Relaxed structures from a DFT study of CHCHCCHCHCHC adsorbed on Rh(111)

They can include metastable forms and reference structures, such as a clean host or a free molecule. Learned potentials proposed many of the starting structures, and made any amorphous part.

A slab (C7H5Rh64), relaxed in rev-vdW-DF2 with the first 32 atoms held:
76
Lattice="10.7803 0 0 -5.3901 9.336 0 0 0 22.5" pbc="T T F"
Rh 0 1.556 6
Rh 2.695 1.556 6
Rh 5.39 1.556 6
Rh 8.085 1.556 6
Rh -1.347 3.89 6
Rh 1.347 3.89 6
Rh 4.043 3.89 6
Rh 6.738 3.89 6
Rh -2.695 6.224 6
Rh 0 6.224 6
Rh 2.695 6.224 6
Rh 5.39 6.224 6
Rh -4.043 8.558 6
Rh -1.348 8.558 6
Rh 1.348 8.558 6
Rh 4.043 8.558 6
Rh 1.347 0.778 8.2
Rh 4.043 0.778 8.2
Rh 6.738 0.778 8.2
Rh 9.433 0.778 8.2
Rh 0 3.112 8.2
Rh 2.695 3.112 8.2
Rh 5.39 3.112 8.2
Rh 8.085 3.112 8.2
Rh -1.347 5.446 8.2
Rh 1.347 5.446 8.2
Rh 4.043 5.446 8.2
Rh 6.738 5.446 8.2
Rh -2.695 7.78 8.2
Rh 0 7.78 8.2
Rh 2.695 7.78 8.2
Rh 5.39 7.78 8.2
Rh 8.099 0.004 10.356
Rh 1.338 2.337 10.358
Rh 4.045 2.343 10.353
Rh 6.751 2.33 10.374
Rh 9.431 2.325 10.381
Rh -0.011 4.671 10.362
Rh 2.688 4.704 10.4
Rh 5.391 4.672 10.372
Rh 8.078 4.675 10.367
Rh -4.046 7.007 10.361
Rh -1.358 6.998 10.373
Rh 1.355 7.004 10.382
Rh 4.038 7.009 10.374
Rh -2.69 9.334 10.351
Rh 0.012 9.33 10.363
Rh 5.379 9.327 10.38
Rh 0.037 1.576 12.534
Rh 2.696 1.574 12.525
Rh 5.352 1.582 12.516
Rh -1.379 3.895 12.542
Rh 1.319 3.882 12.527
Rh 4.026 3.868 12.522
Rh 6.741 3.861 12.529
Rh -0.053 6.195 12.531
Rh 1.286 8.543 12.543
Rh -1.337 8.586 12.508
Rh 5.382 6.14 12.569
Rh -3.983 8.625 12.598
Rh 8.082 1.565 12.663
Rh 2.608 6.175 12.746
Rh -2.712 6.255 12.666
Rh 4.146 8.528 12.716
C 2.709 9.312 13.812
C 4.591 7.2 14.214
C -3.646 7.412 14.164
C 5.904 6.79 14.615
C 1.851 8.525 14.635
C 3.42 6.511 14.731
C 2.137 7.112 14.845
H -2.865 7.616 14.915
H 1.069 8.984 15.248
H 3.583 5.577 15.284
H 5.974 6.028 15.409
H 1.373 6.545 15.384

A slab (C7H5Rh64), relaxed in rev-vdW-DF2 with the first 32 atoms held:
76
Lattice="10.7803 0 0 -5.3901 9.336 0 0 0 22.5" pbc="T T F"
Rh 0 1.556 6
Rh 2.695 1.556 6
Rh 5.39 1.556 6
Rh 8.085 1.556 6
Rh -1.347 3.89 6
Rh 1.347 3.89 6
Rh 4.043 3.89 6
Rh 6.738 3.89 6
Rh -2.695 6.224 6
Rh 0 6.224 6
Rh 2.695 6.224 6
Rh 5.39 6.224 6
Rh -4.043 8.558 6
Rh -1.348 8.558 6
Rh 1.348 8.558 6
Rh 4.043 8.558 6
Rh 1.347 0.778 8.2
Rh 4.043 0.778 8.2
Rh 6.738 0.778 8.2
Rh 9.433 0.778 8.2
Rh 0 3.112 8.2
Rh 2.695 3.112 8.2
Rh 5.39 3.112 8.2
Rh 8.085 3.112 8.2
Rh -1.347 5.446 8.2
Rh 1.347 5.446 8.2
Rh 4.043 5.446 8.2
Rh 6.738 5.446 8.2
Rh -2.695 7.78 8.2
Rh 0 7.78 8.2
Rh 2.695 7.78 8.2
Rh 5.39 7.78 8.2
Rh 2.679 0 10.363
Rh 8.085 0.006 10.362
Rh 10.777 0.001 10.373
Rh 1.347 2.333 10.368
Rh 4.035 2.343 10.353
Rh 6.732 2.344 10.357
Rh -1.345 2.354 10.388
Rh -2.687 4.662 10.388
Rh -0.001 4.656 10.37
Rh 2.677 4.666 10.393
Rh 5.379 4.674 10.371
Rh -1.36 6.996 10.366
Rh 1.341 6.992 10.367
Rh 4.028 7.003 10.369
Rh 6.732 7.005 10.369
Rh -0.008 9.333 10.355
Rh 5.387 1.55 12.521
Rh 8.036 1.563 12.519
Rh 4.07 3.84 12.535
Rh 6.707 3.901 12.536
Rh 5.358 6.24 12.535
Rh -2.747 6.259 12.52
Rh -1.322 8.543 12.519
Rh 3.998 8.533 12.525
Rh 1.344 8.593 12.519
Rh -0.082 1.531 12.561
Rh 2.753 1.5 12.596
Rh -0.054 6.263 12.561
Rh 1.386 3.791 12.748
Rh -1.435 3.941 12.734
Rh 2.701 6.196 12.672
Rh -4.055 8.587 12.65
C 1.333 5.426 13.847
C 1.834 0.651 14.17
C 0.409 2.758 14.227
C 0.694 1.414 14.631
C 0.213 5.787 14.648
C -0.769 3.431 14.743
C -0.882 4.843 14.846
H 2.372 0.032 14.907
H -1.505 2.827 15.29
H 0.215 6.695 15.259
H 0.064 0.977 15.423
H -1.758 5.232 15.372
